Relaxed point defects in Sn3GeO8 (Immm)

Each is one defect in a periodic cell, named by the atoms that it adds and removes. Nearby atoms may have rearranged, and its site needn't be the most stable one. Unless it was free, the lattice is the bulk crystal's, which may come from another functional.

Nb in place of one Sn atom (Ge8NbO64Sn23, charge +1), loosely relaxed in r2SCAN:
96
Lattice="6.2385 6.609 -6.627 6.2385 6.609 6.627 6.2385 -6.609 -6.627" pbc="T T T"
O 12.482 1.346 -9.957
O 9.353 -1.309 -9.931
Sn 10.915 -0.004 -9.943
Ge 12.467 3.302 -9.931
O 11.02 3.302 -8.703
O 13.93 3.302 -8.712
O 7.907 0.012 -7.874
O 10.807 -0.006 -7.871
O 6.291 -4.595 -6.629
Nb 7.818 -3.311 -6.629
O 6.293 -2.019 -6.63
O 9.314 -1.972 -6.632
Sn 6.242 0.009 -6.631
Ge 9.358 0.044 -6.63
O 9.364 1.97 -6.629
O 12.484 1.999 -6.63
Sn 7.79 3.299 -6.63
Sn 10.932 3.302 -6.63
Sn 14.039 3.302 -6.63
O 9.362 4.632 -6.63
O 12.484 4.604 -6.631
O 15.6 4.645 -6.63
Sn 6.241 6.595 -6.63
Ge 9.359 6.557 -6.631
O 7.907 0.01 -5.387
O 10.807 -0.007 -5.389
O 7.907 6.593 -5.387
O 10.806 6.609 -5.389
O 14.147 6.605 -5.386
O 17.058 6.616 -5.387
O 4.795 -3.307 -4.576
O 7.686 -3.308 -4.597
O 4.791 3.302 -4.557
O 7.692 3.302 -4.561
O 11.02 3.302 -4.556
O 13.929 3.302 -4.548
O 6.244 -1.351 -3.33
O 9.353 -1.309 -3.329
Sn 4.676 -0.002 -3.316
Sn 7.802 0.004 -3.314
Sn 10.915 -0.004 -3.318
O 3.115 1.304 -3.305
O 6.235 1.343 -3.308
O 9.363 1.302 -3.312
O 12.482 1.345 -3.304
Ge 6.242 3.302 -3.314
Sn 9.354 3.302 -3.313
Ge 12.468 3.302 -3.326
O 6.236 5.261 -3.309
O 9.363 5.301 -3.312
O 12.483 5.258 -3.301
Sn 7.802 6.599 -3.313
Sn 10.916 6.607 -3.317
Sn 14.04 6.614 -3.32
O 9.354 7.913 -3.33
O 15.602 7.912 -3.321
O 12.474 7.952 -3.326
Sn 9.367 9.911 -3.301
O 4.77 3.302 -2.058
O 7.691 3.302 -2.069
O 11.033 3.301 -2.058
O 11.031 9.911 -2.076
O 13.931 9.91 -2.073
O 13.925 3.3 -2.036
O 1.668 -0.015 -1.246
O 4.567 0 -1.244
O 7.908 -0.004 -1.248
O 10.818 0.007 -1.246
O 7.908 6.608 -1.248
O 10.818 6.596 -1.246
Sn 6.242 -0.004 -0.003
Ge 9.359 -0.002 -0.003
O 3.079 1.966 -0.003
O 6.243 1.993 -0.004
O 9.363 1.958 -0.003
Sn 4.71 3.304 -0.004
Sn 7.798 3.301 -0.004
Sn 10.914 3.302 -0.004
O 6.245 4.611 -0.003
O 9.363 4.646 -0.003
Sn 6.243 6.607 -0.003
Ge 9.359 6.605 -0.003
O 9.361 8.568 -0.003
O 12.474 8.61 -0.003
Sn 10.921 9.91 -0.003
O 12.475 11.21 -0.004
O 7.909 6.609 1.241
O 10.819 6.595 1.24
O 4.77 3.302 2.052
O 7.691 3.302 2.062
Ge 6.242 3.302 3.308
Sn 9.354 3.302 3.307
O 6.236 5.261 3.302
O 9.363 5.301 3.306
Sn 7.802 6.6 3.307
Sn 9.366 9.911 3.297

Nb in place of one Sn atom (Ge8NbO64Sn23, charge -1), loosely relaxed in r2SCAN:
96
Lattice="6.2385 6.609 -6.627 6.2385 6.609 6.627 6.2385 -6.609 -6.627" pbc="T T T"
Sn 10.925 -0.001 -9.945
O 12.479 1.352 -9.939
O 11.021 3.306 -8.697
O 13.936 3.306 -8.696
O 7.899 -0.002 -7.876
O 10.818 -0.001 -7.878
O 6.24 -4.612 -6.629
Sn 7.806 -3.294 -6.629
O 6.239 -2.002 -6.628
O 9.365 -1.948 -6.628
Sn 6.239 -0.001 -6.628
Ge 9.362 -0.001 -6.627
O 9.363 1.946 -6.629
O 12.478 2 -6.63
Sn 7.805 3.294 -6.629
Sn 10.92 3.304 -6.629
Sn 14.036 3.304 -6.629
O 6.239 4.611 -6.628
O 9.357 4.649 -6.629
O 12.478 4.606 -6.628
O 15.599 4.649 -6.627
O 7.899 0 -5.38
O 10.819 0.001 -5.378
O 7.894 6.61 -5.388
O 10.83 6.609 -5.375
O 14.127 6.609 -5.374
O 17.062 6.61 -5.388
O 4.782 -3.308 -4.566
O 7.696 -3.307 -4.566
O 4.783 3.303 -4.565
O 7.697 3.305 -4.567
O 11.019 3.305 -4.562
O 13.935 3.305 -4.561
Sn 3.12 -3.305 -3.315
Ge 6.24 -3.303 -3.314
O 6.241 -1.353 -3.324
O 3.115 -1.302 -3.307
O 9.364 -1.303 -3.307
Sn 4.68 -0.001 -3.317
Sn 7.803 0 -3.316
Sn 10.922 -0.001 -3.311
O 3.115 1.301 -3.305
O 9.365 1.302 -3.305
O 6.24 1.352 -3.322
O 12.477 1.352 -3.318
Ge 6.241 3.302 -3.315
Sn 9.358 3.304 -3.315
Ge 12.477 3.307 -3.316
O 6.241 5.256 -3.312
O 9.354 5.306 -3.324
O 12.477 5.257 -3.307
O 15.602 5.307 -3.325
Sn 7.796 6.608 -3.319
Sn 10.916 6.608 -3.313
Sn 14.038 6.608 -3.313
O 9.354 7.912 -3.323
O 15.602 7.91 -3.323
O 12.477 7.961 -3.306
O 4.782 3.303 -2.071
O 7.698 3.303 -2.069
O 11.021 3.302 -2.064
O 13.935 3.304 -2.065
O 11.021 9.915 -2.063
O 13.935 9.915 -2.064
O 4.591 -0.001 -1.255
O 7.886 -0.002 -1.255
O 7.898 6.608 -1.252
O 1.655 -0.001 -1.242
O 10.824 -0.001 -1.242
O 10.818 6.608 -1.249
Nb 0.001 -0.002 -0.001
Ge 3.144 -0.001 -0.002
Sn 6.24 -0.001 -0.002
Ge 9.334 -0.002 -0.002
O 3.119 1.959 -0.002
O 6.24 2 -0.003
O 9.36 1.958 -0.002
Sn 4.684 3.304 -0.003
Sn 7.796 3.303 -0.002
Sn 10.911 3.315 -0.002
O 6.24 4.609 -0.001
O 9.353 4.662 -0.001
Sn 6.24 6.609 0
Ge 9.355 6.608 -0.002
O 9.354 8.555 -0.002
O 12.478 8.61 -0.003
Sn 10.912 9.903 -0.002
O 7.9 6.609 1.249
O 10.818 6.609 1.247
O 4.781 3.301 2.065
O 7.696 3.301 2.066
Sn 3.121 3.305 3.312
Ge 6.238 3.302 3.311
O 6.238 5.256 3.308
Sn 7.792 6.608 3.316
Sn 9.358 9.913 3.311

Nb in place of one Sn atom (Ge8NbO64Sn23, atomic moments summing to 0.9 μB), relaxed in r2SCAN:
96
Lattice="6.2385 6.609 -6.627 6.2385 6.609 6.627 6.2385 -6.609 -6.627" pbc="T T T"
Sn 10.913 -0.001 -9.953
O 12.478 1.342 -9.941
Ge 12.478 3.302 -9.941
O 11.025 3.304 -8.7
O 13.931 3.304 -8.7
O 7.905 -0.002 -7.872
O 10.814 -0.002 -7.877
Sn 7.802 -3.292 -6.629
O 6.24 -2 -6.628
O 9.363 -1.955 -6.628
Sn 6.24 -0.001 -6.628
Ge 9.364 -0.001 -6.628
O 9.363 1.954 -6.629
O 12.478 1.998 -6.63
Sn 7.801 3.291 -6.629
Sn 10.925 3.3 -6.629
Sn 14.031 3.3 -6.629
O 6.24 4.614 -6.627
O 9.362 4.636 -6.628
O 12.478 4.606 -6.628
O 15.594 4.636 -6.628
O 7.906 0 -5.385
O 10.814 0.001 -5.379
O 7.928 6.609 -5.398
O 10.826 6.61 -5.38
O 14.13 6.609 -5.38
O 17.028 6.61 -5.398
O 4.787 -3.313 -4.564
O 7.691 -3.312 -4.564
O 4.787 3.309 -4.564
O 7.691 3.31 -4.564
O 11.025 3.302 -4.558
O 13.931 3.302 -4.558
Sn 3.12 -3.305 -3.315
O 3.123 -1.306 -3.315
O 6.239 -1.347 -3.323
O 9.357 -1.306 -3.315
Sn 4.678 -0.001 -3.319
Sn 7.802 -0.001 -3.319
Sn 10.913 -0.001 -3.303
O 3.123 1.305 -3.312
O 6.24 1.345 -3.321
O 9.357 1.305 -3.313
O 12.478 1.342 -3.314
Sn 3.12 3.304 -3.315
Ge 6.239 3.306 -3.315
Sn 9.358 3.304 -3.315
Ge 12.478 3.302 -3.316
O 6.239 5.266 -3.316
O 9.361 5.303 -3.317
O 12.478 5.263 -3.309
O 15.595 5.303 -3.317
Sn 7.805 6.609 -3.326
Sn 10.916 6.608 -3.311
Sn 14.04 6.608 -3.311
O 9.361 7.914 -3.315
O 15.595 7.914 -3.315
O 12.478 7.954 -3.307
O 4.787 3.306 -2.073
O 7.693 3.307 -2.073
O 11.026 3.298 -2.067
O 13.93 3.299 -2.067
O 11.026 9.921 -2.067
O 13.93 9.921 -2.067
O 7.891 -0.002 -1.25
O 7.903 6.607 -1.25
O 1.689 -0.002 -1.232
O 4.587 -0.002 -1.25
O 10.79 -0.002 -1.231
O 10.812 6.608 -1.245
Nb 0.001 -0.001 -0.001
Ge 3.143 -0.001 -0.002
Sn 6.239 -0.001 -0.002
Ge 9.335 -0.001 -0.001
O 3.124 1.971 -0.002
O 6.24 2.002 -0.003
O 9.356 1.971 -0.002
O 12.478 1.994 -0.003
Sn 4.686 3.307 -0.002
Sn 7.793 3.307 -0.002
Sn 10.917 3.317 -0.002
O 6.24 4.61 0
O 9.354 4.654 -0.001
Sn 6.24 6.608 -0.001
Ge 9.354 6.609 -0.002
O 9.354 8.564 -0.003
O 12.478 8.607 -0.003
Sn 10.917 9.9 -0.002
O 7.904 6.609 1.247
O 10.812 6.61 1.242
O 4.786 3.303 2.069
O 7.692 3.304 2.069
Sn 3.12 3.304 3.312
Ge 6.239 3.306 3.311
O 6.24 5.266 3.311
Sn 7.805 6.608 3.324
